Relaxed structures from a DFT study of Sn on Se's site in free-standing monolayer 1T-SnSe2

They can include metastable forms and reference structures, such as a clean host or a free molecule. Learned potentials proposed many of the starting structures, and made any amorphous part.

A slab (Se71Sn37, charge -1, net moment 1 μB), relaxed in HSE06:
108
Lattice="22.9362 0 0 -11.4681 19.8634 0 0 0 19" pbc="T T F"
Se 20.841 1.038 7.508
Se 2.198 0.984 7.574
Se 18.992 4.498 7.744
Se -0.002 4.598 7.689
Se 17.17 1.1 7.829
Se 5.792 1.106 7.94
Se 9.566 1.096 7.93
Se 13.369 1.1 7.891
Se 11.444 4.415 7.923
Se 15.253 4.43 7.869
Se 9.536 7.718 7.948
Se 13.361 7.734 7.918
Se -1.922 7.785 7.877
Se 1.939 7.751 7.918
Se 17.179 7.759 7.892
Se 3.827 11.042 7.93
Se 7.636 11.025 7.943
Se 11.461 11.034 7.94
Se -3.832 11.062 7.927
Se 0.009 11.059 7.91
Se 15.283 11.053 7.944
Se -1.91 14.348 7.931
Se 1.917 14.345 7.919
Se 5.732 14.339 7.923
Se 9.56 14.336 7.944
Se 11.477 17.526 7.869
Se -3.805 17.647 7.94
Se 3.819 17.641 7.887
Se 7.649 17.621 7.91
Se 0.004 17.654 7.916
Se 3.766 4.374 8.046
Se 7.615 4.413 7.971
Se 5.715 7.696 7.973
Se -5.726 14.346 7.961
Se 13.385 14.347 7.964
Se -7.614 17.623 7.985
Sn 0.046 0.15 8.663
Sn -1.96 3.426 9.093
Sn 15.288 0 9.429
Sn 19.109 0.017 9.375
Sn 17.193 3.315 9.385
Sn 0.003 6.614 9.424
Sn -3.818 6.658 9.42
Sn 3.856 0.027 9.478
Sn 11.473 0.002 9.476
Sn 9.553 3.306 9.502
Sn 13.377 3.312 9.459
Sn 7.623 6.608 9.534
Sn 11.457 6.62 9.491
Sn 15.288 6.624 9.454
Sn -5.735 9.94 9.491
Sn -1.91 9.941 9.468
Sn 1.905 9.924 9.486
Sn 5.72 9.92 9.507
Sn 9.547 9.922 9.505
Sn 13.375 9.929 9.498
Sn -7.636 13.241 9.525
Sn -3.816 13.242 9.505
Sn 0.004 13.24 9.48
Sn 3.822 13.237 9.486
Sn 7.634 13.234 9.497
Sn 11.469 13.23 9.508
Sn -9.534 16.543 9.542
Sn -5.711 16.547 9.536
Sn 9.555 16.54 9.51
Sn -1.904 16.554 9.49
Sn 1.916 16.555 9.467
Sn 5.727 16.553 9.475
Sn -3.809 19.86 9.51
Sn 1.806 3.272 9.59
Sn 5.714 3.294 9.559
Sn 3.786 6.6 9.553
Se 19.155 2.198 10.885
Se -1.932 5.512 10.935
Se 11.5 2.206 11.042
Se 15.324 2.223 10.985
Se 13.388 5.52 11.027
Se 17.217 5.506 10.971
Se -3.84 8.816 11.031
Se -0.027 8.827 11.016
Se 15.286 8.815 11.042
Se -1.908 12.138 11.049
Se 1.911 12.143 11.047
Se 0.014 15.45 11.042
Se 3.822 15.454 11.039
Se 1.926 18.769 11.021
Se 5.731 18.795 10.981
Se 3.973 2.08 11.147
Se 7.694 2.211 11.076
Se 5.731 5.519 11.113
Se 9.57 5.521 11.069
Se 1.855 5.664 11.113
Se 3.829 8.848 11.07
Se 7.647 8.833 11.076
Se 11.469 8.823 11.058
Se -5.728 12.128 11.075
Se 5.73 12.145 11.06
Se 9.553 12.134 11.063
Se 13.374 12.125 11.072
Se -7.64 15.412 11.103
Se -3.796 15.433 11.076
Se 7.637 15.431 11.052
Se 11.464 15.443 11.066
Se -5.703 18.747 11.064
Se -1.883 18.758 11.056
Se -9.362 18.653 11.219
Se 9.336 18.66 11.16
Sn -0.005 0.476 11.492

A slab (Se71Sn37), relaxed in HSE06:
108
Lattice="22.9362 0 0 -11.4681 19.8634 0 0 0 19" pbc="T T F"
Se 20.899 1.129 7.477
Se 18.878 4.553 7.52
Se 2.23 1.006 7.592
Se 17.192 1.101 7.748
Se -0.046 4.468 7.688
Se 13.374 1.105 7.835
Se 15.197 4.438 7.757
Se 13.337 7.745 7.834
Se -1.909 7.766 7.779
Se 17.149 7.793 7.779
Se 0.021 11.048 7.839
Se -3.831 11.058 7.848
Se 3.833 17.641 7.83
Se 7.658 17.624 7.832
Se 11.48 17.569 7.822
Se 5.8 1.109 7.931
Se 9.572 1.096 7.895
Se 7.604 4.406 7.942
Se 11.425 4.415 7.866
Se 1.942 7.714 7.859
Se 5.706 7.679 7.931
Se 9.523 7.717 7.891
Se 3.822 11.025 7.866
Se 7.632 11.019 7.876
Se 11.451 11.038 7.868
Se 15.271 11.067 7.864
Se -5.72 14.348 7.899
Se -1.902 14.349 7.871
Se 1.922 14.345 7.86
Se 5.732 14.339 7.853
Se 9.562 14.343 7.871
Se 13.381 14.365 7.9
Se -3.797 17.65 7.903
Se 0.012 17.655 7.868
Se -7.604 17.63 7.951
Se 3.736 4.343 8.067
Sn 0.086 0.173 8.681
Sn 20.81 3.504 8.821
Sn 17.138 3.338 9.233
Sn 15.262 6.642 9.349
Sn -3.851 6.706 9.285
Sn 7.648 19.859 9.296
Sn 13.361 3.318 9.392
Sn 0.007 6.603 9.354
Sn 11.446 6.625 9.428
Sn -1.908 9.944 9.381
Sn 1.903 9.915 9.42
Sn 5.718 9.916 9.447
Sn 9.543 9.924 9.441
Sn 13.366 9.938 9.422
Sn -5.747 9.959 9.405
Sn -3.811 13.243 9.438
Sn 0.007 13.237 9.419
Sn 3.821 13.229 9.423
Sn 7.634 13.23 9.424
Sn 11.469 13.231 9.438
Sn -1.896 16.549 9.444
Sn 5.728 16.546 9.408
Sn 9.566 16.534 9.441
Sn 1.917 16.55 9.416
Sn 0.009 19.86 9.433
Sn 3.816 19.86 9.366
Sn 3.88 0.016 9.474
Sn 9.556 3.306 9.465
Sn 3.792 6.589 9.528
Sn 7.623 6.609 9.496
Sn -7.636 13.247 9.457
Sn -9.525 16.543 9.492
Sn -5.701 16.54 9.493
Sn -3.793 19.854 9.485
Sn 5.738 3.291 9.55
Sn 1.858 3.226 9.699
Se 19.342 2.282 10.672
Se -1.975 5.417 10.751
Se 17.225 5.497 10.829
Se 15.366 2.235 10.902
Se 13.401 5.523 10.949
Se -3.841 8.806 10.936
Se -0.047 8.813 10.939
Se 5.743 18.818 10.911
Se 11.527 2.208 10.997
Se 9.578 5.525 11.025
Se 7.645 8.841 11.023
Se 11.471 8.829 10.992
Se 15.292 8.811 10.954
Se 3.814 8.852 11.015
Se -5.724 12.119 11.003
Se -1.908 12.126 10.978
Se 1.908 12.132 10.984
Se 5.729 12.145 10.994
Se 9.552 12.141 10.994
Se 13.374 12.126 11.002
Se -3.788 15.423 11.026
Se 0.021 15.443 10.991
Se 7.632 15.439 10.976
Se 11.466 15.446 11.004
Se 3.832 15.458 10.98
Se -5.687 18.733 11.043
Se -1.867 18.748 11.021
Se 1.941 18.771 10.97
Se 7.721 2.204 11.059
Se 5.738 5.519 11.092
Se 1.829 5.683 11.09
Se -7.635 15.404 11.05
Se 9.322 18.656 11.092
Se 4.01 2.079 11.162
Se -9.361 18.636 11.193
Sn -0.009 0.444 11.523

A slab (Se71Sn37, charge -2), relaxed in HSE06:
108
Lattice="22.9362 0 0 -11.4681 19.8634 0 0 0 19" pbc="T T F"
Se 20.775 0.948 7.537
Se 2.159 0.964 7.546
Se 0.007 4.695 7.726
Se 5.784 1.108 7.937
Se 17.153 1.105 7.933
Se 11.466 17.485 7.914
Se 9.565 1.1 7.963
Se 13.371 1.098 7.961
Se 3.811 4.42 8.017
Se 7.634 4.426 8.005
Se 11.469 4.419 7.995
Se 15.306 4.423 7.997
Se 19.127 4.417 8.004
Se 5.73 7.721 8.024
Se 9.551 7.723 8.023
Se 13.383 7.723 8.017
Se 17.209 7.719 8.013
Se -1.936 7.796 7.968
Se 1.942 7.796 7.972
Se 7.643 11.033 8.028
Se 11.467 11.029 8.024
Se 15.292 11.033 8.021
Se -3.834 11.063 7.993
Se 0.001 11.071 7.969
Se 3.838 11.063 7.999
Se -5.732 14.341 8.004
Se -1.916 14.35 7.974
Se 1.917 14.349 7.977
Se 5.731 14.338 8.008
Se 9.553 14.328 8.027
Se 13.382 14.328 8.024
Se -7.628 17.617 8.001
Se -3.811 17.649 7.96
Se 3.809 17.646 7.959
Se 7.626 17.611 8.001
Se 0 17.657 7.961
Sn 0 0.135 8.645
Sn -1.765 3.329 9.447
Sn 3.825 0.04 9.468
Sn 7.642 0.004 9.521
Sn 11.467 0.006 9.522
Sn 15.293 0.002 9.518
Sn 19.11 0.034 9.462
Sn 1.775 3.33 9.469
Sn 9.549 3.306 9.545
Sn 13.39 3.305 9.541
Sn 0.005 6.629 9.487
Sn -1.909 9.939 9.545
Sn 1.912 9.939 9.547
Sn 0 13.245 9.528
Sn -1.914 16.561 9.52
Sn 1.912 16.56 9.521
Sn 5.694 3.299 9.562
Sn 17.247 3.296 9.553
Sn -3.779 6.614 9.565
Sn 3.784 6.617 9.577
Sn 7.624 6.608 9.586
Sn 11.469 6.616 9.573
Sn 15.315 6.607 9.574
Sn -5.721 9.926 9.571
Sn 5.723 9.927 9.582
Sn 9.553 9.921 9.589
Sn 13.385 9.92 9.584
Sn -7.635 13.238 9.584
Sn -3.821 13.244 9.553
Sn 3.821 13.243 9.557
Sn 7.635 13.238 9.589
Sn 11.469 13.23 9.585
Sn -9.543 16.548 9.583
Sn 9.543 16.546 9.586
Sn -5.723 16.556 9.56
Sn 5.721 16.553 9.561
Se 3.952 2.08 11.129
Se 18.99 2.076 11.118
Se 7.665 2.215 11.091
Se 11.47 2.2 11.096
Se 15.276 2.215 11.084
Se 5.724 5.516 11.137
Se 9.564 5.515 11.126
Se 13.381 5.515 11.121
Se 17.218 5.513 11.124
Se -1.879 5.642 11.12
Se 1.883 5.651 11.131
Se -3.84 8.842 11.122
Se 3.841 8.845 11.132
Se 7.651 8.824 11.146
Se 11.473 8.82 11.142
Se 15.29 8.822 11.136
Se -0.001 8.851 11.082
Se -5.727 12.144 11.134
Se 5.728 12.146 11.142
Se 9.561 12.13 11.147
Se 13.379 12.128 11.144
Se -1.909 12.156 11.105
Se 1.907 12.156 11.107
Se -7.644 15.422 11.14
Se -3.805 15.444 11.107
Se 3.803 15.445 11.11
Se 7.644 15.422 11.143
Se 11.469 15.442 11.13
Se -0.001 15.457 11.084
Se -5.719 18.761 11.067
Se -1.905 18.764 11.083
Se 1.904 18.764 11.082
Se 5.718 18.761 11.065
Se -9.357 18.667 11.23
Se 9.35 18.661 11.231
Sn -0.005 0.514 11.463

A slab (Se71Sn37, charge +2), relaxed in rev-vdW-DF2:
108
Lattice="23.0873 0 0 -11.5437 19.9942 0 0 0 19" pbc="T T F"
Se 19.143 4.539 7.22
Se 17.307 1.109 7.349
Se 21.269 1.152 7.338
Se 17.185 7.888 7.282
Se 11.567 17.595 7.261
Se 15.339 4.457 7.384
Se 13.412 7.78 7.425
Se 11.521 11.09 7.444
Se 15.371 11.143 7.446
Se 9.6 14.382 7.412
Se 13.488 14.412 7.442
Se 3.849 17.764 7.448
Se 7.708 17.754 7.373
Se 1.964 1.09 7.474
Se 9.613 1.108 7.542
Se 13.461 1.108 7.463
Se 11.503 4.436 7.495
Se 0.033 4.564 7.458
Se -1.862 7.727 7.533
Se 9.593 7.752 7.501
Se -3.843 11.12 7.48
Se 0.022 11.101 7.524
Se 3.836 11.094 7.538
Se 7.672 11.075 7.486
Se -1.915 14.446 7.512
Se 1.925 14.428 7.508
Se 5.768 14.426 7.469
Se -5.767 14.451 7.508
Se -7.675 17.794 7.519
Se -3.834 17.791 7.537
Se 0.003 17.774 7.51
Se 5.784 1.126 7.595
Se 7.637 4.422 7.592
Se 5.767 7.734 7.552
Se 1.951 7.777 7.619
Se 3.737 4.406 7.722
Sn 21.014 3.471 8.67
Sn 11.583 19.723 8.726
Sn 19.047 6.832 8.76
Sn 17.264 3.326 8.924
Sn 7.689 19.982 8.922
Sn 15.336 6.68 8.976
Sn 13.445 10.001 9.041
Sn -5.809 10.06 9.039
Sn 11.54 13.305 9.032
Sn -9.577 16.599 9.038
Sn 9.602 16.598 8.965
Sn 5.767 16.655 9.037
Sn 3.847 19.985 9.03
Sn 13.451 3.325 9.055
Sn 11.532 6.662 9.085
Sn -1.932 10.041 9.109
Sn 5.776 10.004 9.13
Sn 9.612 9.987 9.082
Sn -3.84 13.349 9.106
Sn 0.001 13.339 9.122
Sn 3.85 13.332 9.11
Sn 7.687 13.31 9.064
Sn 15.389 13.329 9.089
Sn -5.741 16.652 9.131
Sn -1.908 16.662 9.128
Sn 1.93 16.659 9.096
Sn 0.01 19.988 9.114
Sn 1.86 3.187 9.152
Sn 9.628 3.32 9.15
Sn 0.054 6.692 9.217
Sn 3.93 6.684 9.203
Sn 7.719 6.656 9.161
Sn 1.924 10.022 9.175
Sn -7.634 19.971 9.188
Sn -3.82 19.982 9.175
Sn 5.797 3.3 9.27
Se 19.353 2.249 10.439
Se 17.434 5.567 10.488
Se 9.699 18.97 10.487
Se 15.458 2.242 10.613
Se 13.525 5.552 10.649
Se -3.895 8.812 10.6
Se 15.396 8.865 10.609
Se 7.724 15.592 10.633
Se 11.533 15.574 10.598
Se -9.73 18.923 10.608
Se 5.826 18.915 10.598
Se 11.6 2.22 10.715
Se 9.663 5.555 10.741
Se 7.712 8.9 10.724
Se 11.556 8.889 10.672
Se -5.778 12.211 10.694
Se -1.946 12.232 10.719
Se 1.922 12.238 10.744
Se 5.789 12.245 10.712
Se 9.627 12.233 10.661
Se 13.454 12.213 10.66
Se -7.717 15.549 10.705
Se -3.836 15.539 10.731
Se 0.019 15.555 10.721
Se 3.876 15.571 10.686
Se -1.889 18.87 10.747
Se 1.97 18.895 10.684
Se 3.947 2.119 10.848
Se 7.759 2.2 10.8
Se -1.659 5.157 10.763
Se 5.806 5.561 10.815
Se -0.087 8.928 10.753
Se 3.867 8.915 10.776
Se -5.759 18.831 10.77
Se 1.929 5.968 11.077
Sn 0.544 3.749 11.78

A slab (Se71Sn37, charge +1, net moment 1 μB), relaxed in rev-vdW-DF2:
108
Lattice="23.0873 0 0 -11.5437 19.9942 0 0 0 19" pbc="T T F"
Se 2.015 0.952 7.414
Se -0.096 4.598 7.415
Se 19.066 4.557 7.421
Se 11.556 17.57 7.429
Se 21.257 1.17 7.496
Se 17.303 1.123 7.571
Se 15.329 4.456 7.614
Se 17.288 7.836 7.639
Se 9.603 14.381 7.612
Se 13.502 14.391 7.637
Se 7.699 17.751 7.573
Se 9.61 1.105 7.733
Se 13.459 1.113 7.674
Se 7.664 4.432 7.74
Se 11.509 4.438 7.689
Se 3.868 4.454 7.723
Se -1.917 7.813 7.687
Se 5.748 7.755 7.741
Se 9.607 7.769 7.692
Se 13.443 7.786 7.662
Se -3.844 11.115 7.729
Se 0.014 11.108 7.746
Se 3.836 11.1 7.735
Se 7.675 11.078 7.689
Se 11.539 11.079 7.661
Se 15.396 11.109 7.692
Se -5.761 14.44 7.727
Se -1.918 14.445 7.74
Se 1.918 14.44 7.724
Se 5.768 14.434 7.674
Se -7.664 17.754 7.684
Se -3.839 17.779 7.743
Se -0.003 17.766 7.723
Se 3.842 17.765 7.662
Se 5.799 1.131 7.767
Se 1.953 7.793 7.773
Sn 1.76 3.237 8.695
Sn 20.944 3.483 8.831
Sn 11.568 19.735 8.846
Sn 7.689 19.988 9.143
Sn 17.251 3.339 9.154
Sn 15.37 6.678 9.238
Sn 19.192 6.734 9.201
Sn 11.544 13.302 9.237
Sn 9.595 16.602 9.155
Sn 13.503 16.586 9.201
Sn 5.77 16.663 9.244
Sn 3.849 19.991 9.242
Sn 9.626 3.327 9.325
Sn 13.449 3.334 9.268
Sn -0.007 6.719 9.31
Sn 7.711 6.673 9.325
Sn 11.539 6.665 9.287
Sn -1.929 10.03 9.334
Sn 5.771 10.005 9.326
Sn 9.618 9.992 9.286
Sn 13.461 9.993 9.279
Sn 17.3 10.013 9.308
Sn -3.841 13.333 9.342
Sn 0.003 13.34 9.345
Sn 3.851 13.338 9.318
Sn 7.689 13.311 9.266
Sn 15.398 13.309 9.307
Sn -5.745 16.641 9.332
Sn -1.913 16.659 9.344
Sn 1.928 16.664 9.31
Sn -7.654 19.959 9.304
Sn 0.01 19.992 9.316
Sn 5.8 3.341 9.386
Sn 3.871 6.684 9.389
Sn 1.926 10.026 9.372
Sn -3.823 19.982 9.367
Se 19.35 2.276 10.657
Se -1.897 5.36 10.733
Se 9.716 18.946 10.664
Se -9.76 18.983 10.738
Se 15.442 2.233 10.831
Se 17.348 5.522 10.786
Se 7.73 15.59 10.831
Se 11.537 15.594 10.785
Se 5.823 18.91 10.813
Se 11.574 2.228 10.911
Se 13.486 5.547 10.869
Se 9.637 5.554 10.915
Se -3.853 8.849 10.899
Se -0.039 8.897 10.945
Se 7.707 8.9 10.915
Se 11.546 8.889 10.885
Se 15.383 8.873 10.88
Se -5.783 12.209 10.932
Se 5.793 12.239 10.912
Se 9.625 12.233 10.867
Se 13.45 12.215 10.88
Se -3.846 15.549 10.949
Se -7.732 15.568 10.896
Se 0.018 15.563 10.939
Se 3.879 15.58 10.895
Se -5.786 18.843 10.941
Se 1.964 18.894 10.894
Se 7.731 2.223 10.96
Se 5.784 5.557 10.959
Se 3.865 8.918 10.962
Se -1.926 12.22 10.95
Se 1.93 12.238 10.953
Se -1.903 18.876 10.95
Se 4.047 2.101 11.11
Se 1.919 5.789 11.12
Sn 1.55 3.12 11.586

A slab (Se71Sn37), relaxed in rev-vdW-DF2:
108
Lattice="23.0873 0 0 -11.5437 19.9942 0 0 0 19" pbc="T T F"
Se 21.004 1.135 7.447
Se 2.216 1.034 7.547
Se 19.013 4.581 7.498
Se -0.04 4.468 7.634
Se 17.293 1.096 7.735
Se 15.3 4.466 7.742
Se -1.917 7.798 7.741
Se 13.458 1.113 7.822
Se 11.515 4.445 7.837
Se 1.954 7.774 7.794
Se 13.435 7.795 7.815
Se 17.263 7.846 7.76
Se -3.862 11.129 7.834
Se 0.022 11.121 7.812
Se 3.845 11.105 7.832
Se 7.694 11.106 7.849
Se 1.93 14.438 7.844
Se 5.773 14.439 7.841
Se 7.698 17.733 7.827
Se 11.556 17.684 7.787
Se 3.863 17.759 7.822
Se 5.83 1.108 7.871
Se 9.632 1.096 7.865
Se 3.821 4.411 7.902
Se 7.676 4.443 7.868
Se 5.766 7.748 7.857
Se 9.604 7.779 7.85
Se 11.533 11.117 7.852
Se 15.377 11.143 7.854
Se -5.76 14.44 7.887
Se -1.922 14.443 7.859
Se 9.63 14.435 7.856
Se 13.468 14.459 7.882
Se -7.671 17.752 7.912
Se -3.825 17.766 7.882
Se 0.002 17.771 7.855
Sn 0.053 0.168 8.68
Sn 20.943 3.505 8.836
Sn 17.249 3.356 9.26
Sn -3.878 6.736 9.293
Sn 0.01 6.654 9.335
Sn 7.677 19.987 9.321
Sn 13.449 3.339 9.413
Sn 11.529 6.67 9.438
Sn 15.368 6.683 9.37
Sn -5.782 10.02 9.431
Sn -1.919 10.003 9.397
Sn 1.918 9.983 9.416
Sn 5.764 9.987 9.443
Sn 13.459 10.003 9.448
Sn 0.006 13.323 9.44
Sn 3.846 13.317 9.441
Sn 7.687 13.321 9.447
Sn 1.927 16.659 9.443
Sn 5.761 16.652 9.443
Sn 3.833 19.991 9.397
Sn 3.908 0.009 9.461
Sn 1.929 3.282 9.493
Sn 5.79 3.322 9.482
Sn 9.623 3.33 9.464
Sn 3.834 6.646 9.46
Sn 7.686 6.66 9.468
Sn 9.612 9.993 9.453
Sn -7.686 13.335 9.484
Sn -3.836 13.329 9.467
Sn 11.547 13.318 9.465
Sn 9.63 16.642 9.462
Sn -9.597 16.65 9.499
Sn -5.745 16.653 9.513
Sn -1.912 16.658 9.47
Sn -3.82 19.986 9.486
Sn 0.004 19.992 9.453
Se 19.483 2.287 10.742
Se -1.96 5.424 10.783
Se 17.346 5.537 10.892
Se 15.459 2.248 10.969
Se 13.487 5.558 11.007
Se -3.856 8.842 10.989
Se -0.026 8.844 10.978
Se 3.836 8.876 11.032
Se 11.541 8.883 11.046
Se 15.402 8.864 11.017
Se -1.916 12.201 11.038
Se 1.923 12.198 11.035
Se 5.766 12.224 11.048
Se 7.689 15.545 11.043
Se 3.856 15.551 11.045
Se 1.945 18.898 11.036
Se 5.779 18.939 10.985
Se 3.979 2.137 11.12
Se 7.727 2.233 11.078
Se 11.595 2.223 11.052
Se 5.762 5.546 11.071
Se 9.631 5.568 11.058
Se 1.857 5.666 11.051
Se 7.697 8.889 11.056
Se -5.756 12.197 11.069
Se 9.614 12.217 11.054
Se 13.466 12.211 11.067
Se -7.702 15.519 11.107
Se -3.815 15.529 11.089
Se 0.015 15.54 11.053
Se 11.547 15.553 11.063
Se -5.742 18.889 11.089
Se -1.893 18.879 11.076
Se -9.439 18.784 11.221
Se 9.399 18.809 11.155
Sn -0.012 0.496 11.553

A slab (Se71Sn37, charge -1, net moment 1 μB), relaxed in rev-vdW-DF2:
108
Lattice="23.0873 0 0 -11.5437 19.9942 0 0 0 19" pbc="T T F"
Se 21.001 1.123 7.453
Se 19.023 4.579 7.529
Se 2.225 1.047 7.578
Se -0.01 4.479 7.671
Se 17.282 1.094 7.751
Se 15.312 4.469 7.763
Se -1.91 7.8 7.774
Se 1.956 7.76 7.841
Se 13.431 7.792 7.837
Se 17.267 7.832 7.776
Se 0.016 11.125 7.847
Se 7.706 17.731 7.83
Se 11.549 17.691 7.795
Se 3.845 17.761 7.85
Se 5.833 1.104 7.918
Se 9.628 1.096 7.91
Se 13.452 1.098 7.854
Se 7.68 4.445 7.917
Se 11.502 4.446 7.873
Se 5.761 7.74 7.906
Se 9.599 7.763 7.884
Se -3.848 11.136 7.855
Se 3.854 11.105 7.872
Se 7.68 11.106 7.878
Se 11.54 11.119 7.867
Se 15.371 11.148 7.867
Se -5.757 14.447 7.91
Se -1.917 14.435 7.89
Se 1.929 14.437 7.882
Se 5.768 14.423 7.869
Se 9.624 14.431 7.87
Se 13.471 14.449 7.894
Se -7.658 17.763 7.94
Se -3.83 17.774 7.919
Se 0.011 17.776 7.894
Se 3.801 4.404 7.968
Sn 0.053 0.172 8.683
Sn 20.962 3.496 8.871
Sn 17.257 3.352 9.282
Sn -3.874 6.732 9.315
Sn 7.675 19.987 9.327
Sn 13.453 3.339 9.445
Sn 0.011 6.646 9.381
Sn 15.369 6.682 9.387
Sn -5.783 10.018 9.446
Sn -1.919 10 9.427
Sn 3.834 19.99 9.424
Sn 3.901 0.012 9.499
Sn 11.548 -0.002 9.495
Sn 5.785 3.322 9.54
Sn 9.623 3.33 9.509
Sn 3.831 6.64 9.515
Sn 7.685 6.658 9.514
Sn 11.529 6.669 9.468
Sn 1.918 9.979 9.458
Sn 5.764 9.983 9.484
Sn 9.612 9.992 9.479
Sn 13.459 10.003 9.462
Sn -7.687 13.336 9.498
Sn -3.837 13.329 9.49
Sn 0.006 13.322 9.476
Sn 3.847 13.316 9.478
Sn 7.688 13.321 9.471
Sn 11.546 13.319 9.476
Sn 9.629 16.643 9.468
Sn -9.6 16.651 9.518
Sn -5.747 16.656 9.543
Sn -1.911 16.658 9.507
Sn 1.929 16.658 9.481
Sn 5.765 16.654 9.467
Sn -3.823 19.985 9.532
Sn 1.911 3.273 9.573
Se 19.445 2.276 10.766
Se -1.968 5.432 10.821
Se 17.345 5.539 10.91
Se 15.473 2.244 10.994
Se 13.491 5.573 11.034
Se -3.853 8.837 11.011
Se -0.039 8.842 11.019
Se 15.39 8.861 11.034
Se 5.784 18.953 11.007
Se 7.738 2.227 11.128
Se 11.588 2.219 11.093
Se 5.766 5.557 11.127
Se 9.637 5.57 11.098
Se 1.856 5.669 11.112
Se 3.846 8.873 11.079
Se 7.692 8.888 11.095
Se 11.555 8.88 11.07
Se -5.762 12.208 11.087
Se -1.92 12.199 11.067
Se 1.922 12.208 11.073
Se 5.772 12.225 11.081
Se 9.618 12.23 11.075
Se 13.465 12.212 11.079
Se -7.697 15.514 11.13
Se -3.826 15.52 11.119
Se 0.024 15.533 11.092
Se 3.849 15.545 11.08
Se 7.708 15.541 11.065
Se 11.531 15.545 11.076
Se -5.746 18.881 11.126
Se -1.892 18.886 11.119
Se 1.95 18.898 11.071
Se 3.978 2.126 11.181
Se 9.402 18.812 11.156
Se -9.45 18.798 11.251
Sn -0.017 0.511 11.547

A slab (Se71Sn37, charge -2), relaxed in rev-vdW-DF2:
108
Lattice="23.0873 0 0 -11.5437 19.9942 0 0 0 19" pbc="T T F"
Se 2.13 1.082 7.459
Se 20.957 1.082 7.459
Se 0 4.425 7.552
Se 4.004 4.538 7.566
Se 19.084 4.537 7.568
Se -1.941 7.769 7.701
Se 1.94 7.769 7.701
Se 5.807 7.801 7.742
Se 17.28 7.801 7.743
Se 5.824 1.072 7.778
Se 9.629 1.086 7.839
Se 13.459 1.086 7.839
Se 17.264 1.073 7.778
Se 7.754 4.457 7.754
Se 11.544 4.451 7.814
Se 15.334 4.457 7.755
Se 9.641 7.779 7.788
Se 13.447 7.779 7.788
Se -3.853 11.128 7.799
Se 0 11.133 7.786
Se 3.852 11.129 7.798
Se 7.703 11.149 7.811
Se 11.544 11.134 7.807
Se 15.385 11.149 7.812
Se -5.767 14.435 7.848
Se -1.918 14.427 7.843
Se 1.917 14.427 7.843
Se 5.767 14.435 7.847
Se 9.618 14.446 7.838
Se 13.469 14.446 7.839
Se 11.544 17.733 7.765
Se -7.688 17.755 7.842
Se -3.839 17.773 7.848
Se 3.839 17.773 7.848
Se 7.688 17.755 7.842
Se 0 17.777 7.853
Sn 0 0.183 8.682
Sn 2.109 3.423 8.979
Sn 20.98 3.422 8.983
Sn 5.834 3.335 9.315
Sn 17.254 3.335 9.316
Sn 0 6.647 9.269
Sn 3.874 6.699 9.285
Sn 19.213 6.698 9.287
Sn 9.634 3.335 9.426
Sn 13.453 3.335 9.426
Sn 7.712 6.672 9.364
Sn 11.544 6.671 9.404
Sn 15.376 6.672 9.366
Sn -1.918 9.985 9.372
Sn 1.918 9.985 9.371
Sn 5.779 10.005 9.396
Sn 9.621 10.002 9.409
Sn 13.466 10.002 9.41
Sn 17.308 10.005 9.397
Sn -7.688 13.332 9.438
Sn -3.842 13.32 9.438
Sn 0 13.318 9.432
Sn 3.842 13.32 9.437
Sn 7.688 13.332 9.437
Sn 11.544 13.322 9.428
Sn -7.647 19.984 9.384
Sn -3.821 19.983 9.436
Sn 3.821 19.983 9.437
Sn 7.647 19.985 9.385
Sn 9.615 16.647 9.464
Sn 13.472 16.648 9.465
Sn -5.756 16.655 9.472
Sn -1.919 16.653 9.458
Sn 1.919 16.654 9.458
Sn 5.756 16.656 9.471
Sn 0 19.989 9.457
Se -1.927 5.472 10.813
Se 1.927 5.471 10.811
Se 3.735 2.254 10.864
Se 19.351 2.253 10.866
Se 5.736 5.557 10.912
Se 17.351 5.556 10.914
Se 0 8.799 10.946
Se 7.661 2.231 11.008
Se 15.426 2.23 11.008
Se 9.616 5.584 11.003
Se 13.471 5.584 11.004
Se -3.837 8.815 10.962
Se 3.838 8.815 10.961
Se 7.691 8.861 10.997
Se 11.543 8.871 11.01
Se 15.397 8.861 10.998
Se -5.769 12.212 11.034
Se -1.915 12.191 11.019
Se 1.915 12.191 11.018
Se 5.769 12.212 11.033
Se 9.615 12.225 11.027
Se 13.472 12.225 11.028
Se 11.543 15.534 11.047
Se -5.752 18.937 11.04
Se 5.752 18.936 11.04
Se 11.544 2.219 11.054
Se -7.699 15.516 11.065
Se -3.837 15.522 11.067
Se 0 15.516 11.056
Se 3.837 15.522 11.066
Se 7.699 15.516 11.064
Se -1.925 18.898 11.061
Se 1.925 18.898 11.06
Se -9.439 18.819 11.183
Se 9.439 18.819 11.183
Sn -0.001 0.518 11.541
